Relaxed structures: Fm-3m ZrN(100) on I4/mmm MoSi2(001)

1 cell of ZrN(100) on 1 of MoSi2(001), with [01-1] along [100]; the film is strained by −1.3% and −1.3% in the plane and +0.6% along its normal. The learned potential PET-MAD placed the film on the substrate, for up to three pairs of terminations. DFT then relaxed up to 6 Å on each side of the interface, with the rest of the substrate held and the rest of the film rigid, and the same atoms of each slab alone.

The interface (3 Mo, 6 N, 6 Si and 6 Zr atoms), relaxed in r2SCAN+rVV10:
21
Lattice="3.1979 0 0 0 3.1979 0 0 0 38.4" pbc="T T F"
Si 1.601 1.596 7.376
Mo 0 3.196 8.616
Si 1.599 1.598 9.872
Si 0 0 11.176
Mo 1.599 1.599 12.447
Si 0 0 13.744
Si 1.599 1.599 15.053
Mo 0 0 16.376
Si 1.599 1.599 17.574
N 1.598 1.599 19.423
Zr 3.197 0 19.542
N 3.197 0 21.813
Zr 1.598 1.599 21.782
Zr 3.197 0 24.076
N 1.598 1.599 24.076
N 3.197 0 26.38
Zr 1.598 1.599 26.38
N 1.601 1.598 28.699
Zr 3.197 3.197 28.666
Zr 1.6 1.6 30.861
N 0.004 0.001 31.075

The slab of I4/mmm MoSi2(001) alone (3 Mo and 6 Si atoms), relaxed in r2SCAN+rVV10:
9
Lattice="3.1979 0 0 0 3.1979 0 0 0 24" pbc="T T F"
Si 1.601 1.596 6.927
Mo 0 3.196 8.167
Si 1.599 1.598 9.423
Si 0 0 10.727
Mo 1.599 1.599 11.998
Si 0 0 13.299
Si 1.6 1.599 14.595
Mo 0.001 0 15.886
Si 1.6 1.599 17.072

The strained slab of Fm-3m ZrN(100) alone (6 N and 6 Zr atoms), relaxed in r2SCAN+rVV10:
12
Lattice="3.1979 0 0 0 3.1979 0 0 0 25.6" pbc="T T F"
N 1.595 1.598 7.008
Zr 3.194 3.197 7.181
N 3.194 3.197 9.339
Zr 1.595 1.598 9.395
N 1.595 1.599 11.648
Zr 3.194 3.198 11.648
Zr 1.595 1.599 13.952
N 3.194 3.198 13.952
Zr 3.194 3.196 16.237
N 1.597 1.598 16.27
Zr 1.597 1.599 18.433
N 0.001 0.001 18.646
